Relaxed surfaces of FeGaO3 (R-3)

Miller indices refer to the conventional cell with roughly a = 5.0 Å, c = 13.6 Å. A slab's termination, or an adsorbate's site, needn't be the most stable one. Unless it was free, the lattice is the bulk crystal's, which may come from another functional.

A (0001) slab (8 Fe, 8 Ga and 24 O atoms), relaxed in r2SCAN:
40
Lattice="5.0232 0 0 -2.5116 4.3502 0 0 0 31.7966" pbc="T T F"
Ga 0 2.9 7.819
O 1.565 0.041 7.917
O 4.205 1.335 7.917
O 1.764 2.975 7.917
Fe 2.512 1.45 8.789
Fe 0 0 9.251
O 3.275 0.088 10.222
O 0.95 1.47 10.222
O 3.31 2.792 10.222
Ga 0 2.9 11.123
Ga 2.512 1.45 11.596
O -0.792 1.583 12.467
O 1.537 2.873 12.467
O -0.744 4.245 12.467
Fe 0 0 13.277
Fe 0 2.9 13.973
O 3.491 0.019 14.785
O 0.783 1.318 14.785
O 3.261 3.014 14.785
Ga 2.512 1.45 15.637
Ga 0 0 16.158
O 1.729 0.133 17.01
O 4.044 1.431 17.01
O 1.762 2.787 17.01
Fe 0 2.9 17.821
Fe 2.512 1.45 18.518
O 0.745 1.556 19.327
O -1.536 2.927 19.327
O 0.792 4.217 19.327
Ga 0 0 20.198
Ga 0 2.9 20.671
O -0.763 1.362 21.571
O 1.714 3.008 21.571
O -0.95 4.33 21.571
Fe 2.512 1.45 22.542
Fe 0 0 23.005
O 3.329 0.115 23.877
O 0.947 1.409 23.877
O 3.259 2.826 23.877
Ga 0 2.9 23.974

A (11-23) slab (20 Fe, 20 Ga and 60 O atoms), relaxed in r2SCAN:
100
Lattice="8.7005 0 0 -2.9002 10.3854 0 0 0 25.3843" pbc="T T F"
O 5.815 0.343 7.809
O 3.028 0.408 7.835
O 0.053 0.226 7.855
O 4.264 5.253 7.906
O -1.244 5.251 8.139
O 1.309 5.222 8.212
Fe 0.032 6.613 8.237
O -1.201 8.172 8.213
Fe 1.463 1.535 8.303
O -0.004 2.733 8.284
O 1.373 8.105 8.304
Fe 7.325 1.436 8.404
Ga 4.427 1.575 8.357
O 4.424 8.045 8.429
O 5.86 2.849 8.543
Ga 2.914 9.035 8.47
O 2.958 2.815 8.588
Ga 5.963 8.986 8.639
Fe 5.754 4.893 8.759
Ga 0.065 9.33 8.894
Ga 2.901 4.774 9.012
Ga 0.043 4.254 9.336
O 1.502 1.048 10.172
O 7.189 1.102 10.329
O 4.504 1.197 10.289
O 0.03 6.295 10.265
O 3.026 6.247 10.378
O 5.721 6.183 10.432
Fe 4.444 7.688 10.433
O 2.872 8.968 10.447
Fe 5.89 2.767 10.562
O 1.551 3.879 10.55
O 4.293 3.896 10.595
O 5.787 9.107 10.57
Fe 2.896 2.306 10.683
O 7.344 4.011 10.685
O 0.248 8.995 10.674
Fe 1.514 7.386 10.829
Ga 0.068 0.587 11.334
Ga 5.755 0.162 11.518
Ga -1.394 5.88 11.479
Ga 4.333 5.377 11.766
O 5.843 2.155 12.426
Fe 1.369 3.946 12.421
O 0.144 2.225 12.524
O 4.326 7.311 12.491
Fe -0.022 9.145 12.488
O 2.779 2.338 12.595
O -1.291 7.458 12.63
O 4.416 10.155 12.648
O 1.384 7.52 12.736
O 5.921 4.951 12.79
O -1.61 10.216 12.755
O -0.144 5.064 12.86
Fe 5.823 8.529 12.897
O 1.474 10.363 12.894
Fe 7.332 3.342 12.963
O 2.857 5.134 12.958
Ga 4.367 1.911 13.618
Ga 1.394 1.409 13.905
Ga 2.946 7.127 13.866
Ga -0.068 6.702 14.05
Fe 4.287 10.289 14.555
O 1.357 3.278 14.699
Fe 5.804 4.983 14.701
O 5.552 8.679 14.71
O 4.407 3.393 14.789
O 7.149 3.41 14.834
Fe 2.811 4.522 14.822
O 0.013 8.567 14.815
O 2.928 8.706 14.937
O 5.675 1.041 15.006
O 2.979 1.106 14.952
Fe 1.356 9.986 14.951
O -0.03 0.994 15.119
O 4.196 6.092 15.095
O 1.511 6.187 15.056
O -1.502 6.241 15.212
Ga -0.043 3.035 16.048
Ga 5.799 2.515 16.372
Ga 5.735 8.344 16.49
Fe 2.947 2.396 16.625
Ga -0.162 8.688 16.746
O 2.84 4.44 16.841
O 5.743 4.474 16.796
Ga 2.887 8.639 16.914
Ga 4.274 5.714 17.027
Fe 1.375 5.853 16.98
O 1.377 9.63 16.955
Fe -0.032 0.676 17.148
O 0.004 4.556 17.1
Fe -1.463 5.754 17.081
O 4.428 9.569 17.08
O 1.244 2.038 17.246
O 7.391 2.067 17.172
O -1.7 9.503 17.171
O 4.437 2.036 17.479
O 5.672 6.881 17.55
O -0.053 7.062 17.53
O 2.885 6.946 17.575

A (01-12) slab (12 Fe, 12 Ga and 36 O atoms), relaxed in r2SCAN:
60
Lattice="5.0232 0 0 0 10.7828 0 0 0 23.7546" pbc="T T F"
O 4.234 2.753 7.104
O 4.234 8.144 7.104
O 3.311 0.103 7.167
O 3.311 5.495 7.167
Fe 2.704 3.699 7.511
Fe 2.704 9.09 7.511
Ga 4.887 1.021 7.587
Ga 4.887 6.412 7.587
O 1.506 2.153 8.109
O 0.964 4.911 8.107
O 1.506 7.544 8.109
O 0.964 10.303 8.107
Ga 2.462 0.678 8.903
Ga 2.462 6.069 8.903
Fe 0.066 3.412 8.962
Fe 0.066 8.803 8.962
O 4.203 1.411 9.377
O 3.282 4.107 9.376
O 4.203 6.803 9.377
O 3.282 9.498 9.376
O 1.745 0.514 10.697
O 1.745 5.905 10.697
O 0.798 3.238 10.767
O 0.798 8.629 10.767
Fe 5.021 1.277 11.104
Ga 2.516 4.038 11.131
Fe 5.021 6.669 11.104
Ga 2.516 9.429 11.131
O 3.497 2.553 11.885
O 4.038 5.178 11.869
O 3.497 7.944 11.885
O 4.038 10.57 11.869
Ga 5.019 3.694 12.624
Ga 5.019 9.085 12.624
Fe 2.514 1.063 12.65
Fe 2.514 6.454 12.65
O 1.713 4.494 12.988
O 1.713 9.885 12.988
O 0.766 1.826 13.058
O 0.766 7.217 13.058
O 3.332 0.929 14.378
O 4.252 3.625 14.379
O 3.332 6.32 14.378
O 4.252 9.016 14.379
Fe 2.445 4.32 14.793
Fe 2.445 9.711 14.793
Ga 0.05 1.662 14.852
Ga 0.05 7.054 14.852
O 1.005 0.187 15.646
O 1.547 2.82 15.648
O 1.005 5.579 15.646
O 1.547 8.212 15.648
Ga 2.648 1.319 16.168
Fe 4.83 4.033 16.244
Ga 2.648 6.711 16.168
Fe 4.83 9.424 16.244
O 4.223 2.237 16.588
O 4.223 7.628 16.588
O 3.301 4.979 16.651
O 3.301 10.37 16.651

A (10-14) slab (16 Fe, 16 Ga and 48 O atoms), relaxed in r2SCAN:
80
Lattice="5.0232 0 0 0 14.7377 0 0 0 24.9325" pbc="T T F"
O 1.044 1.728 7.138
O 1.044 9.097 7.138
O 3.279 3.089 7.853
O 1.761 6.363 7.893
O 3.279 10.457 7.853
O 1.761 13.732 7.893
Fe 2.347 0.944 8.145
Fe 2.347 8.313 8.146
Fe 4.939 2.412 8.425
Ga 2.42 4.598 8.377
Fe 4.939 9.781 8.425
Ga 2.42 11.967 8.377
O 4.191 0.468 8.807
Ga 0.121 6.206 8.833
O 4.191 7.837 8.807
Ga 0.121 13.574 8.833
O 0.669 4.255 8.925
O 0.669 11.624 8.925
O 3.517 5.312 9.749
O 3.517 12.681 9.749
O 1.489 1.554 9.816
O 1.489 8.922 9.816
O 4.195 2.568 10.617
O 0.746 6.379 10.646
O 4.195 9.937 10.617
O 0.746 13.748 10.646
Ga 5.016 0.783 10.902
Fe 5 4.28 10.91
Ga 5.016 8.152 10.902
Fe 5 11.648 10.91
Ga 2.478 2.173 11.346
Fe 2.52 5.918 11.33
Ga 2.478 9.541 11.346
Fe 2.52 13.286 11.33
O 3.296 0.298 11.633
O 1.756 3.942 11.615
O 3.296 7.667 11.633
O 1.756 11.311 11.615
O 0.985 1.351 12.462
O 4.038 4.977 12.47
O 0.985 8.72 12.462
O 4.038 12.346 12.47
O 3.268 2.386 13.317
O 1.728 6.03 13.3
O 3.268 9.755 13.317
O 1.728 13.399 13.3
Fe 2.503 0.411 13.603
Ga 2.545 4.156 13.586
Fe 2.503 7.779 13.603
Ga 2.545 11.524 13.586
Fe 0.023 2.049 14.022
Ga 0.007 5.545 14.031
Fe 0.023 9.417 14.022
Ga 0.007 12.914 14.031
O 0.829 3.76 14.315
O 4.277 7.318 14.287
O 0.829 11.129 14.315
O 4.277 14.687 14.287
O 3.534 4.775 15.117
O 3.534 12.143 15.117
O 1.506 1.016 15.183
O 1.506 8.385 15.183
O 4.355 2.073 16.007
O 4.355 9.442 16.007
Ga 4.903 0.123 16.1
O 0.832 5.86 16.125
Ga 4.903 7.491 16.1
O 0.832 13.229 16.125
Fe 0.085 3.916 16.507
Fe 0.085 11.285 16.507
Ga 2.603 1.73 16.556
Ga 2.603 9.099 16.556
Fe 2.676 5.384 16.787
Fe 2.676 12.753 16.787
O 3.263 7.334 17.04
O 3.263 14.703 17.04
O 1.744 3.24 17.079
O 1.744 10.608 17.079
O 3.979 4.6 17.794
O 3.979 11.969 17.794
